Relaxed structures from a DFT study of these cases:
- TiCl4 adsorbed on Cu2O(100) with 5.6 bridging OH per nm² (a model of copper's native oxide)
- the reaction TiCl4 → TiCl3* + Cl* (with one of the surface's OH pulled off it and onto the Ti, so that the unit has no bond to the surface) on Cu2O(100) with 5.6 bridging OH per nm² (a model of copper's native oxide)
- the reaction O-H* + TiCl4 → O-TiCl3* + HCl on Cu2O(100) with 5.6 bridging OH per nm² (a model of copper's native oxide)

They can include metastable forms and reference structures, such as a clean host or a free molecule. Learned potentials proposed many of the starting structures, and made any amorphous part.

A slab (Cl4Cu64H16O40Ti), relaxed in r2SCAN+rVV10 with the first 56 atoms held:
125
Lattice="11.9648 0 0 0 11.9648 0 0 0 27.5" pbc="T T F"
H 2.984 0.804 6.008
H 8.967 0.816 6.012
H 5.975 3.802 6.002
H 11.955 3.81 6.005
H 2.991 6.791 6.003
H 8.97 6.787 6
H -0.001 9.783 6.015
H 5.982 9.79 6.003
O 5.976 2.989 6.521
O 11.957 2.994 6.521
O 2.989 5.976 6.522
O 8.971 5.975 6.521
O 5.98 8.975 6.521
O 11.962 8.967 6.53
O 2.984 11.954 6.526
O 8.966 11.963 6.525
Cu 1.565 0.014 7.71
Cu 4.402 0.014 7.711
Cu 7.549 0.019 7.712
Cu 10.384 0.017 7.71
Cu 1.411 3.013 7.706
Cu 4.558 3.011 7.706
Cu 7.394 3.013 7.707
Cu 10.54 3.014 7.707
Cu 1.57 6.001 7.706
Cu 4.406 5.999 7.708
Cu 7.552 5.999 7.706
Cu 10.388 6.001 7.708
Cu 1.416 8.988 7.714
Cu 4.563 8.997 7.706
Cu 7.397 8.995 7.708
Cu 10.542 8.988 7.713
O 5.975 0.001 8.656
O 2.984 2.988 8.651
O 8.967 2.99 8.653
O 5.98 5.982 8.652
O 11.962 5.983 8.652
O 2.992 8.972 8.655
O 8.968 8.971 8.656
O 11.957 11.963 8.655
Cu 2.983 1.487 9.714
Cu 5.978 1.505 9.71
Cu 8.969 1.488 9.714
Cu 11.958 1.503 9.708
Cu 2.985 4.491 9.708
Cu 5.98 4.481 9.716
Cu 8.97 4.493 9.71
Cu 11.96 4.482 9.714
Cu 2.989 7.469 9.715
Cu 5.978 7.486 9.708
Cu 8.969 7.469 9.718
Cu 11.961 7.485 9.71
Cu 2.986 10.476 9.71
Cu 5.977 10.464 9.718
Cu 8.969 10.476 9.71
Cu 11.958 10.46 9.715
O 0.014 2.989 10.795
O 5.893 2.991 10.786
O 2.976 5.978 10.785
O 8.994 5.979 10.795
O 0.007 8.969 10.79
O 5.952 8.969 10.797
O 2.997 11.962 10.795
O 9.013 11.962 10.781
Cu 7.418 2.986 11.806
Cu 10.43 2.994 11.779
Cu 7.481 5.976 11.847
Cu 4.512 11.935 11.837
Cu 7.51 11.941 11.831
Cu 10.47 0.053 11.903
Cu 1.482 2.965 11.892
Cu 4.419 2.974 11.889
Cu 1.499 5.952 11.873
Cu 4.463 5.981 11.861
Cu 10.49 5.957 11.876
Cu 1.48 9.014 11.892
Cu 4.465 8.987 11.888
Cu 7.465 8.958 11.851
Cu 10.472 8.954 11.852
Cu 1.52 11.959 11.888
O 8.933 2.961 12.835
O 0.016 0.01 12.937
O 5.972 5.979 12.904
O 8.975 8.964 12.912
O 6.017 11.911 12.895
O 2.944 2.902 12.995
O 0.025 5.914 12.956
O 2.969 9.066 12.97
Cu 3.349 1.307 13.846
Cu 8.828 1.399 13.813
Cu 6.058 1.546 13.815
Cu 11.735 4.289 13.815
Cu 5.989 4.405 13.848
Cu 8.905 4.539 13.795
Cu 6.076 10.336 13.849
Cu 11.844 10.373 13.841
Cu 2.957 4.512 13.874
Cu 8.949 7.383 13.85
Cu 2.969 7.46 13.861
Cu 6.01 7.536 13.874
Cu 11.888 7.508 13.86
Cu 8.931 10.536 13.869
Cu 3.293 10.577 13.965
Cu 0.773 0.798 14.434
O 5.966 2.965 15.004
O 8.833 5.944 15.003
O 2.86 5.992 14.966
O 11.705 8.945 15.005
O 8.738 11.962 15.022
O 6.013 8.945 15.069
Cl 11.226 2.732 15.18
O 3.641 11.942 15.2
H 4.55 11.914 15.526
H 6.743 2.98 15.577
H 9.592 5.912 15.598
H 3.554 5.981 15.635
H 6.817 8.926 15.603
H 9.447 0.069 15.677
H 0.45 8.961 15.657
H 2.492 0.584 16.043
O 1.601 1.064 16.113
Ti 0.717 1.901 17.464
Cl 1.106 4.066 17.654
Cl 10.682 1.025 17.912
Cl 1.912 1.116 19.132

A slab (Cl4Cu64H16O40Ti), relaxed in r2SCAN+rVV10 with the first 56 atoms held:
125
Lattice="11.9648 0 0 0 11.9648 0 0 0 27.5" pbc="T T F"
H 2.984 0.804 6.008
H 8.967 0.816 6.012
H 5.975 3.802 6.002
H 11.955 3.81 6.005
H 2.991 6.791 6.003
H 8.97 6.787 6
H -0.001 9.783 6.015
H 5.982 9.79 6.003
O 5.976 2.989 6.521
O 11.957 2.994 6.521
O 2.989 5.976 6.522
O 8.971 5.975 6.521
O 5.98 8.975 6.521
O 11.962 8.967 6.53
O 2.984 11.954 6.526
O 8.966 11.963 6.525
Cu 1.565 0.014 7.71
Cu 4.402 0.014 7.711
Cu 7.549 0.019 7.712
Cu 10.384 0.017 7.71
Cu 1.411 3.013 7.706
Cu 4.558 3.011 7.706
Cu 7.394 3.013 7.707
Cu 10.54 3.014 7.707
Cu 1.57 6.001 7.706
Cu 4.406 5.999 7.708
Cu 7.552 5.999 7.706
Cu 10.388 6.001 7.708
Cu 1.416 8.988 7.714
Cu 4.563 8.997 7.706
Cu 7.397 8.995 7.708
Cu 10.542 8.988 7.713
O 5.975 0.001 8.656
O 2.984 2.988 8.651
O 8.967 2.99 8.653
O 5.98 5.982 8.652
O 11.962 5.983 8.652
O 2.992 8.972 8.655
O 8.968 8.971 8.656
O 11.957 11.963 8.655
Cu 2.983 1.487 9.714
Cu 5.978 1.505 9.71
Cu 8.969 1.488 9.714
Cu 11.958 1.503 9.708
Cu 2.985 4.491 9.708
Cu 5.98 4.481 9.716
Cu 8.97 4.493 9.71
Cu 11.96 4.482 9.714
Cu 2.989 7.469 9.715
Cu 5.978 7.486 9.708
Cu 8.969 7.469 9.718
Cu 11.961 7.485 9.71
Cu 2.986 10.476 9.71
Cu 5.977 10.464 9.718
Cu 8.969 10.476 9.71
Cu 11.958 10.46 9.715
O 0.07 2.99 10.79
O 5.97 2.99 10.792
O 2.958 5.975 10.784
O 9.002 5.977 10.791
O 5.998 8.973 10.789
O 11.962 8.969 10.793
O 2.971 11.961 10.795
O 8.875 11.963 10.786
Cu 7.48 3.003 11.844
Cu 10.526 2.995 11.838
Cu 4.459 5.994 11.834
Cu 7.492 6.009 11.838
Cu 1.462 11.952 11.845
Cu 10.389 11.963 11.821
Cu 1.554 2.962 11.889
Cu 4.509 2.958 11.905
Cu 1.491 5.966 11.887
Cu 10.482 5.972 11.886
Cu 1.496 8.959 11.859
Cu 4.509 8.976 11.864
Cu 7.484 8.975 11.874
Cu 10.468 8.965 11.866
Cu 7.391 11.96 11.879
Cu 4.394 11.96 11.958
O 9.007 3.013 12.871
O 5.969 6.037 12.866
O 3.005 8.983 12.913
O 8.979 8.962 12.942
O 11.895 11.962 12.864
O 5.913 0.026 12.984
O 3.035 2.883 12.992
O 0.008 5.962 12.97
Cu 8.984 1.457 13.842
Cu 11.915 1.566 13.833
Cu 6.077 4.481 13.817
Cu 3.021 7.405 13.848
Cu 11.857 10.382 13.817
Cu 2.774 10.615 13.786
Cu 2.728 1.248 13.852
Cu 6.142 1.621 13.867
Cu 0.045 4.388 13.912
Cu 3.03 4.499 13.866
Cu 8.991 4.563 13.853
Cu 8.965 7.39 13.89
Cu 11.947 7.543 13.902
Cu 6.045 7.569 13.873
Cu 6.062 10.422 13.923
Cu 8.958 10.546 13.873
O 8.895 0.036 15.008
O 6.119 3.081 15.04
O 3.138 5.962 14.989
O 6.235 8.972 15.043
O 11.827 8.988 15.039
O 11.941 2.95 15.065
O 8.902 5.956 15.055
Cl 2.339 11.852 15.497
H 9.635 0.032 15.627
H 0.775 2.881 15.605
H 6.899 3.123 15.608
H 2.422 5.947 15.635
H 9.667 5.96 15.642
H 0.631 9.062 15.618
H 5.577 8.984 15.748
H 4.741 2.939 15.833
O 3.945 2.621 16.368
Cl 5.633 11.865 16.845
Ti 4.372 1.527 17.675
Cl 2.603 0.943 18.847
Cl 5.739 2.68 18.955

A slab (Cl4Cu64H16O40Ti), relaxed in r2SCAN+rVV10 with the first 56 atoms held:
125
Lattice="11.9648 0 0 0 11.9648 0 0 0 27.5" pbc="T T F"
H 2.984 0.804 6.008
H 8.967 0.816 6.012
H 5.975 3.802 6.002
H 11.955 3.81 6.005
H 2.991 6.791 6.003
H 8.97 6.787 6
H -0.001 9.783 6.015
H 5.982 9.79 6.003
O 5.976 2.989 6.521
O 11.957 2.994 6.521
O 2.989 5.976 6.522
O 8.971 5.975 6.521
O 5.98 8.975 6.521
O 11.962 8.967 6.53
O 2.984 11.954 6.526
O 8.966 11.963 6.525
Cu 1.565 0.014 7.71
Cu 4.402 0.014 7.711
Cu 7.549 0.019 7.712
Cu 10.384 0.017 7.71
Cu 1.411 3.013 7.706
Cu 4.558 3.011 7.706
Cu 7.394 3.013 7.707
Cu 10.54 3.014 7.707
Cu 1.57 6.001 7.706
Cu 4.406 5.999 7.708
Cu 7.552 5.999 7.706
Cu 10.388 6.001 7.708
Cu 1.416 8.988 7.714
Cu 4.563 8.997 7.706
Cu 7.397 8.995 7.708
Cu 10.542 8.988 7.713
O 5.975 0.001 8.656
O 2.984 2.988 8.651
O 8.967 2.99 8.653
O 5.98 5.982 8.652
O 11.962 5.983 8.652
O 2.992 8.972 8.655
O 8.968 8.971 8.656
O 11.957 11.963 8.655
Cu 2.983 1.487 9.714
Cu 5.978 1.505 9.71
Cu 8.969 1.488 9.714
Cu 11.958 1.503 9.708
Cu 2.985 4.491 9.708
Cu 5.98 4.481 9.716
Cu 8.97 4.493 9.71
Cu 11.96 4.482 9.714
Cu 2.989 7.469 9.715
Cu 5.978 7.486 9.708
Cu 8.969 7.469 9.718
Cu 11.961 7.485 9.71
Cu 2.986 10.476 9.71
Cu 5.977 10.464 9.718
Cu 8.969 10.476 9.71
Cu 11.958 10.46 9.715
O 5.968 2.991 10.79
O 11.961 2.991 10.793
O 2.978 5.977 10.791
O 8.95 5.977 10.794
O 5.982 8.969 10.787
O 11.946 8.969 10.795
O 2.961 11.962 10.79
O 9.004 11.962 10.786
Cu 4.463 11.956 11.849
Cu 7.504 11.957 11.842
Cu 10.476 -0.001 11.888
Cu 1.485 2.971 11.875
Cu 4.476 2.974 11.861
Cu 7.453 2.987 11.874
Cu 10.461 2.984 11.858
Cu 1.485 5.979 11.862
Cu 4.436 5.977 11.914
Cu 7.447 5.971 11.857
Cu 10.439 5.974 11.871
Cu 1.478 8.993 11.863
Cu 4.485 8.986 11.851
Cu 7.461 8.962 11.879
Cu 10.45 8.968 11.865
Cu 1.484 11.962 11.885
O 2.987 2.975 12.938
O 8.962 2.979 12.922
O 5.959 5.97 12.935
O 11.949 5.977 12.927
O 2.988 8.997 12.911
O 8.96 8.965 12.94
O 5.99 11.95 12.872
O -0.001 0.002 12.966
Cu 2.926 4.581 13.834
Cu 2.91 7.386 13.796
Cu 2.918 1.413 13.905
Cu 8.921 1.414 13.881
Cu 5.895 1.518 13.862
Cu 11.907 1.573 13.912
Cu 5.841 4.388 13.877
Cu 11.843 4.413 13.882
Cu 8.889 4.542 13.876
Cu 8.887 7.394 13.884
Cu 11.837 7.547 13.874
Cu 5.857 7.555 13.872
Cu 5.901 10.417 13.865
Cu 11.889 10.389 13.901
Cu 2.915 10.546 13.897
Cu 8.922 10.538 13.887
O 5.67 2.93 15.009
O 8.74 5.965 15.039
O 5.698 9.003 15.014
O 11.729 8.956 15.049
O 11.741 3.005 15.06
H 1.615 5.966 15.125
O 2.59 5.999 15.058
O 2.767 11.958 15.073
O 8.823 11.961 15.059
H 6.327 2.967 15.714
H 0.491 3.061 15.71
H 9.456 5.963 15.685
H 0.502 8.919 15.675
H 6.372 8.973 15.703
H 3.483 11.948 15.718
H 9.583 11.962 15.653
Cl 5.307 5.918 16.278
Cl 2.386 8.243 16.976
Ti 3.25 6.165 17.092
Cl 1.858 4.405 17.355
Cl 3.831 6.272 19.222

A slab (Cl4Cu64H16O40Ti), relaxed in r2SCAN+rVV10 with the first 56 atoms held:
125
Lattice="11.9648 0 0 0 11.9648 0 0 0 27.5" pbc="T T F"
H 2.984 0.804 6.008
H 8.967 0.816 6.012
H 5.975 3.802 6.002
H 11.955 3.81 6.005
H 2.991 6.791 6.003
H 8.97 6.787 6
H -0.001 9.783 6.015
H 5.982 9.79 6.003
O 5.976 2.989 6.521
O 11.957 2.994 6.521
O 2.989 5.976 6.522
O 8.971 5.975 6.521
O 5.98 8.975 6.521
O 11.962 8.967 6.53
O 2.984 11.954 6.526
O 8.966 11.963 6.525
Cu 1.565 0.014 7.71
Cu 4.402 0.014 7.711
Cu 7.549 0.019 7.712
Cu 10.384 0.017 7.71
Cu 1.411 3.013 7.706
Cu 4.558 3.011 7.706
Cu 7.394 3.013 7.707
Cu 10.54 3.014 7.707
Cu 1.57 6.001 7.706
Cu 4.406 5.999 7.708
Cu 7.552 5.999 7.706
Cu 10.388 6.001 7.708
Cu 1.416 8.988 7.714
Cu 4.563 8.997 7.706
Cu 7.397 8.995 7.708
Cu 10.542 8.988 7.713
O 5.975 0.001 8.656
O 2.984 2.988 8.651
O 8.967 2.99 8.653
O 5.98 5.982 8.652
O 11.962 5.983 8.652
O 2.992 8.972 8.655
O 8.968 8.971 8.656
O 11.957 11.963 8.655
Cu 2.983 1.487 9.714
Cu 5.978 1.505 9.71
Cu 8.969 1.488 9.714
Cu 11.958 1.503 9.708
Cu 2.985 4.491 9.708
Cu 5.98 4.481 9.716
Cu 8.97 4.493 9.71
Cu 11.96 4.482 9.714
Cu 2.989 7.469 9.715
Cu 5.978 7.486 9.708
Cu 8.969 7.469 9.718
Cu 11.961 7.485 9.71
Cu 2.986 10.476 9.71
Cu 5.977 10.464 9.718
Cu 8.969 10.476 9.71
Cu 11.958 10.46 9.715
O 8.956 0 10.79
O 0.025 2.985 10.776
O 5.969 2.991 10.79
O 2.984 5.979 10.789
O 9.022 5.981 10.789
O 5.998 8.971 10.792
O 11.962 8.968 10.801
O 2.906 11.96 10.79
Cu 4.418 0.013 11.836
Cu 7.435 0.028 11.833
Cu 7.476 3.002 11.849
Cu 4.492 5.983 11.845
Cu 7.51 6.004 11.832
Cu 4.486 8.952 11.843
Cu 1.498 2.981 11.869
Cu 4.476 3.001 11.869
Cu 10.512 2.975 11.861
Cu 1.5 5.972 11.873
Cu 10.518 5.974 11.863
Cu 1.429 8.895 11.949
Cu 7.508 9.024 11.853
Cu 10.529 9.043 11.943
Cu 1.417 11.905 11.877
Cu 10.418 11.91 11.903
O 5.923 0.041 12.883
O 2.981 3.023 12.94
O 8.999 3.017 12.888
O 0.027 6.006 12.948
O 6.01 6.001 12.886
O 2.99 8.929 12.92
O 8.999 9.15 12.933
O 11.9 11.74 12.968
Cu 11.661 7.774 13.744
Cu 0.055 1.412 13.816
Cu 0.061 4.385 13.804
Cu 8.92 4.586 13.83
Cu 8.931 7.529 13.807
Cu 6.019 7.567 13.843
Cu 5.947 10.435 13.839
Cu 3.154 10.54 13.82
Cu 3.033 1.452 13.882
Cu 8.777 1.505 13.891
Cu 5.916 1.609 13.852
Cu 5.983 4.439 13.855
Cu 3.053 4.584 13.905
Cu 3.133 7.38 13.887
Cu 8.69 10.708 13.883
Cu 0.486 10.253 13.974
O 0.206 2.904 14.897
O 8.759 6.056 14.918
O 3.223 0 14.993
O 5.859 3.03 15.036
O 5.929 8.997 14.998
O 8.44 0.146 15.072
O 3.086 5.998 15.094
H 1.687 8.716 15.473
H 11.52 2.894 15.607
H 6.617 2.996 15.631
H 3.887 5.969 15.632
H 9.467 6.109 15.574
H 6.697 9.029 15.584
O 1.176 9.536 15.6
H 2.515 11.898 15.647
H 9.134 0.074 15.746
Cl 11.696 7.093 15.949
Cl 9.249 9.179 16.446
Cl 11.41 11.677 16.476
Ti 11.511 9.373 16.632
Cl 0.116 9.1 18.723

A slab (Cl4Cu64H16O40Ti), relaxed in r2SCAN+rVV10 with the first 56 atoms held:
125
Lattice="11.9648 0 0 0 11.9648 0 0 0 27.5" pbc="T T F"
H 2.984 0.804 6.008
H 8.967 0.816 6.012
H 5.975 3.802 6.002
H 11.955 3.81 6.005
H 2.991 6.791 6.003
H 8.97 6.787 6
H -0.001 9.783 6.015
H 5.982 9.79 6.003
O 5.976 2.989 6.521
O 11.957 2.994 6.521
O 2.989 5.976 6.522
O 8.971 5.975 6.521
O 5.98 8.975 6.521
O 11.962 8.967 6.53
O 2.984 11.954 6.526
O 8.966 11.963 6.525
Cu 1.565 0.014 7.71
Cu 4.402 0.014 7.711
Cu 7.549 0.019 7.712
Cu 10.384 0.017 7.71
Cu 1.411 3.013 7.706
Cu 4.558 3.011 7.706
Cu 7.394 3.013 7.707
Cu 10.54 3.014 7.707
Cu 1.57 6.001 7.706
Cu 4.406 5.999 7.708
Cu 7.552 5.999 7.706
Cu 10.388 6.001 7.708
Cu 1.416 8.988 7.714
Cu 4.563 8.997 7.706
Cu 7.397 8.995 7.708
Cu 10.542 8.988 7.713
O 5.975 0.001 8.656
O 2.984 2.988 8.651
O 8.967 2.99 8.653
O 5.98 5.982 8.652
O 11.962 5.983 8.652
O 2.992 8.972 8.655
O 8.968 8.971 8.656
O 11.957 11.963 8.655
Cu 2.983 1.487 9.714
Cu 5.978 1.505 9.71
Cu 8.969 1.488 9.714
Cu 11.958 1.503 9.708
Cu 2.985 4.491 9.708
Cu 5.98 4.481 9.716
Cu 8.97 4.493 9.71
Cu 11.96 4.482 9.714
Cu 2.989 7.469 9.715
Cu 5.978 7.486 9.708
Cu 8.969 7.469 9.718
Cu 11.961 7.485 9.71
Cu 2.986 10.476 9.71
Cu 5.977 10.464 9.718
Cu 8.969 10.476 9.71
Cu 11.958 10.46 9.715
O 0.012 2.988 10.784
O 5.964 2.99 10.789
O 2.986 5.977 10.791
O 8.955 5.979 10.79
O 0.017 8.97 10.794
O 6.037 8.971 10.789
O 2.93 11.962 10.795
O 8.967 11.962 10.789
Cu 4.438 -0.001 11.846
Cu 7.461 11.961 11.844
Cu 1.486 2.98 11.879
Cu 4.478 2.983 11.871
Cu 7.464 3.009 11.854
Cu 10.487 2.997 11.852
Cu 1.483 5.955 11.852
Cu 4.481 5.974 11.863
Cu 7.468 5.982 11.874
Cu 10.445 5.976 11.862
Cu 1.521 8.969 11.853
Cu 4.54 8.969 11.851
Cu 7.532 8.967 11.87
Cu 10.543 8.967 11.939
Cu 1.444 11.947 11.885
Cu 10.429 11.937 11.897
O 5.95 0.003 12.889
O 2.983 2.974 12.942
O 8.982 3.026 12.892
O 5.97 5.976 12.938
O 11.946 5.981 12.915
O 3.035 8.975 12.904
O 9.021 8.986 12.959
O 11.918 11.884 12.972
Cu 0.194 7.625 13.746
Cu 3.059 7.396 13.846
Cu 2.974 1.407 13.893
Cu 8.839 1.475 13.85
Cu 11.928 1.511 13.885
Cu 5.939 1.565 13.859
Cu 5.94 4.404 13.887
Cu 11.947 4.402 13.864
Cu 3 4.546 13.884
Cu 8.938 4.572 13.877
Cu 8.934 7.401 13.889
Cu 5.981 7.548 13.883
Cu 0.16 10.292 13.875
Cu 5.983 10.41 13.861
Cu 3.036 10.543 13.862
Cu 8.816 10.576 13.873
O 8.59 0.066 15.002
O 5.84 2.973 15.047
O 11.847 2.961 15.018
O 3.091 5.986 15.027
O 5.906 8.989 15.03
O 8.834 5.978 15.058
O 0.528 8.91 15.137
O 2.877 11.941 15.052
H 1.495 8.978 15.248
H 0.618 2.956 15.641
H 2.324 6.01 15.616
H 6.653 8.985 15.642
H 9.256 0.044 15.7
H 6.59 2.971 15.653
H 9.595 5.972 15.656
H 3.596 11.939 15.695
Cl 9.876 9.388 16.35
Cl 0.033 6.238 16.519
Ti 11.775 8.428 17.089
Cl 1.685 9.474 17.7
Cl 11.04 8.044 19.138

A slab (Cl4Cu64H16O40Ti), relaxed in r2SCAN+rVV10 with the first 56 atoms held:
125
Lattice="11.9648 0 0 0 11.9648 0 0 0 27.5" pbc="T T F"
H 2.984 0.804 6.008
H 8.967 0.816 6.012
H 5.975 3.802 6.002
H 11.955 3.81 6.005
H 2.991 6.791 6.003
H 8.97 6.787 6
H -0.001 9.783 6.015
H 5.982 9.79 6.003
O 5.976 2.989 6.521
O 11.957 2.994 6.521
O 2.989 5.976 6.522
O 8.971 5.975 6.521
O 5.98 8.975 6.521
O 11.962 8.967 6.53
O 2.984 11.954 6.526
O 8.966 11.963 6.525
Cu 1.565 0.014 7.71
Cu 4.402 0.014 7.711
Cu 7.549 0.019 7.712
Cu 10.384 0.017 7.71
Cu 1.411 3.013 7.706
Cu 4.558 3.011 7.706
Cu 7.394 3.013 7.707
Cu 10.54 3.014 7.707
Cu 1.57 6.001 7.706
Cu 4.406 5.999 7.708
Cu 7.552 5.999 7.706
Cu 10.388 6.001 7.708
Cu 1.416 8.988 7.714
Cu 4.563 8.997 7.706
Cu 7.397 8.995 7.708
Cu 10.542 8.988 7.713
O 5.975 0.001 8.656
O 2.984 2.988 8.651
O 8.967 2.99 8.653
O 5.98 5.982 8.652
O 11.962 5.983 8.652
O 2.992 8.972 8.655
O 8.968 8.971 8.656
O 11.957 11.963 8.655
Cu 2.983 1.487 9.714
Cu 5.978 1.505 9.71
Cu 8.969 1.488 9.714
Cu 11.958 1.503 9.708
Cu 2.985 4.491 9.708
Cu 5.98 4.481 9.716
Cu 8.97 4.493 9.71
Cu 11.96 4.482 9.714
Cu 2.989 7.469 9.715
Cu 5.978 7.486 9.708
Cu 8.969 7.469 9.718
Cu 11.961 7.485 9.71
Cu 2.986 10.476 9.71
Cu 5.977 10.464 9.718
Cu 8.969 10.476 9.71
Cu 11.958 10.46 9.715
O 5.972 2.991 10.788
O 11.947 2.99 10.788
O 3.048 5.977 10.787
O 8.994 5.978 10.793
O 5.972 8.971 10.791
O 11.905 8.97 10.797
O 2.966 11.961 10.79
O 8.992 11.96 10.787
Cu 4.47 0.009 11.847
Cu 1.484 2.987 11.849
Cu 1.552 5.984 11.848
Cu 7.5 0.004 11.852
Cu 4.477 2.993 11.859
Cu 7.455 2.988 11.869
Cu 10.453 2.965 11.859
Cu 4.547 5.98 11.862
Cu 7.554 5.974 11.936
Cu 10.495 5.977 11.856
Cu 7.438 8.941 11.898
Cu 1.446 8.972 11.852
Cu 4.466 8.968 11.851
Cu 10.418 8.951 11.887
Cu 1.48 11.956 11.874
Cu 10.46 11.959 11.889
O 5.99 0.028 12.885
O 2.978 2.988 12.92
O 8.955 2.995 12.924
O 0.047 5.991 12.901
O 2.955 8.973 12.9
O 6.033 5.993 12.954
O 8.927 8.886 12.973
O 11.956 11.956 12.953
Cu 0.097 4.415 13.845
Cu 9.166 4.633 13.757
Cu 2.953 1.414 13.87
Cu 8.937 1.42 13.876
Cu 0.035 1.568 13.889
Cu 5.89 1.574 13.866
Cu 5.881 4.403 13.872
Cu 3.015 4.561 13.871
Cu 9.136 7.294 13.881
Cu 3.006 7.409 13.865
Cu 0.034 7.555 13.864
Cu 5.831 7.588 13.867
Cu 5.852 10.447 13.853
Cu 11.937 10.385 13.897
Cu 2.944 10.542 13.858
Cu 8.937 10.481 13.885
O 0.013 3.011 15.035
O 5.712 2.98 15.039
O 2.971 5.987 15.043
O 5.6 9.041 15.005
O 8.84 11.934 15.014
O 2.859 11.956 15.046
O 9.484 5.912 15.149
O 11.843 8.952 15.055
H 10.448 5.955 15.293
H 0.777 3.008 15.624
H 3.751 5.987 15.613
H 9.569 11.944 15.646
H 3.628 11.951 15.629
H 6.444 2.986 15.673
H 0.602 8.951 15.693
H 6.26 9.006 15.707
Cl 6.856 6.391 16.274
Cl 8.737 3.202 16.513
Ti 8.718 5.368 17.068
Cl 10.726 6.152 17.699
Cl 7.92 5.185 19.122

A slab (Cu64H16O40), relaxed in r2SCAN+rVV10 with the first 56 atoms held:
120
Lattice="11.9648 0 0 0 11.9648 0 0 0 27.5" pbc="T T F"
H 2.984 0.804 6.008
H 8.967 0.816 6.012
H 5.975 3.802 6.002
H 11.955 3.81 6.005
H 2.991 6.791 6.003
H 8.97 6.787 6
H -0.001 9.783 6.015
H 5.982 9.79 6.003
O 5.976 2.989 6.521
O 11.957 2.994 6.521
O 2.989 5.976 6.522
O 8.971 5.975 6.521
O 5.98 8.975 6.521
O 11.962 8.967 6.53
O 2.984 11.954 6.526
O 8.966 11.963 6.525
Cu 1.565 0.014 7.71
Cu 4.402 0.014 7.711
Cu 7.549 0.019 7.712
Cu 10.384 0.017 7.71
Cu 1.411 3.013 7.706
Cu 4.558 3.011 7.706
Cu 7.394 3.013 7.707
Cu 10.54 3.014 7.707
Cu 1.57 6.001 7.706
Cu 4.406 5.999 7.708
Cu 7.552 5.999 7.706
Cu 10.388 6.001 7.708
Cu 1.416 8.988 7.714
Cu 4.563 8.997 7.706
Cu 7.397 8.995 7.708
Cu 10.542 8.988 7.713
O 5.975 0.001 8.656
O 2.984 2.988 8.651
O 8.967 2.99 8.653
O 5.98 5.982 8.652
O 11.962 5.983 8.652
O 2.992 8.972 8.655
O 8.968 8.971 8.656
O 11.957 11.963 8.655
Cu 2.983 1.487 9.714
Cu 5.978 1.505 9.71
Cu 8.969 1.488 9.714
Cu 11.958 1.503 9.708
Cu 2.985 4.491 9.708
Cu 5.98 4.481 9.716
Cu 8.97 4.493 9.71
Cu 11.96 4.482 9.714
Cu 2.989 7.469 9.715
Cu 5.978 7.486 9.708
Cu 8.969 7.469 9.718
Cu 11.961 7.485 9.71
Cu 2.986 10.476 9.71
Cu 5.977 10.464 9.718
Cu 8.969 10.476 9.71
Cu 11.958 10.46 9.715
O 5.975 2.99 10.791
O 11.953 2.989 10.789
O 2.988 5.977 10.788
O 8.987 5.977 10.792
O 0.002 8.97 10.793
O 5.978 8.971 10.788
O 2.992 11.963 10.791
O 8.954 11.963 10.792
Cu 4.477 0.002 11.875
Cu 1.478 2.994 11.864
Cu 4.482 2.996 11.865
Cu 7.462 2.988 11.873
Cu 10.459 2.986 11.861
Cu 1.505 5.976 11.874
Cu 4.484 5.98 11.857
Cu 7.495 5.98 11.862
Cu 10.48 5.978 11.865
Cu 1.5 8.969 11.861
Cu 4.494 8.977 11.871
Cu 7.471 8.97 11.859
Cu 10.477 8.967 11.868
Cu 10.45 11.949 11.858
Cu 1.496 11.96 11.859
Cu 7.466 11.963 11.874
O 5.972 0.002 12.943
O 2.979 3.01 12.922
O 8.964 2.988 12.936
O 0.009 5.975 12.939
O 5.991 5.985 12.913
O 2.995 8.981 12.931
O 8.972 8.969 12.921
O 11.954 11.942 12.917
Cu 2.986 1.438 13.866
Cu 8.982 1.414 13.881
Cu 11.942 1.549 13.865
Cu 5.97 1.578 13.883
Cu 5.987 4.421 13.871
Cu 11.954 4.393 13.875
Cu 3 4.576 13.878
Cu 9.01 4.562 13.883
Cu 3.017 7.41 13.879
Cu 8.994 7.395 13.866
Cu 5.997 7.549 13.871
Cu 0.025 7.554 13.874
Cu 0.043 10.379 13.881
Cu 5.986 10.392 13.884
Cu 8.96 10.544 13.863
Cu 2.974 10.552 13.881
O 3.029 0.018 15.043
O 0.002 2.966 15.053
O 5.93 3.007 15.052
O 2.966 5.995 15.06
O 9 5.985 15.065
O 0.019 8.965 15.072
O 5.951 8.963 15.054
O 8.949 11.955 15.061
H 2.248 0.046 15.608
H 6.716 3 15.611
H 11.149 2.972 15.564
H 3.76 5.984 15.607
H 9.828 6.015 15.561
H 0.842 8.933 15.576
H 6.742 8.969 15.605
H 9.766 11.922 15.573
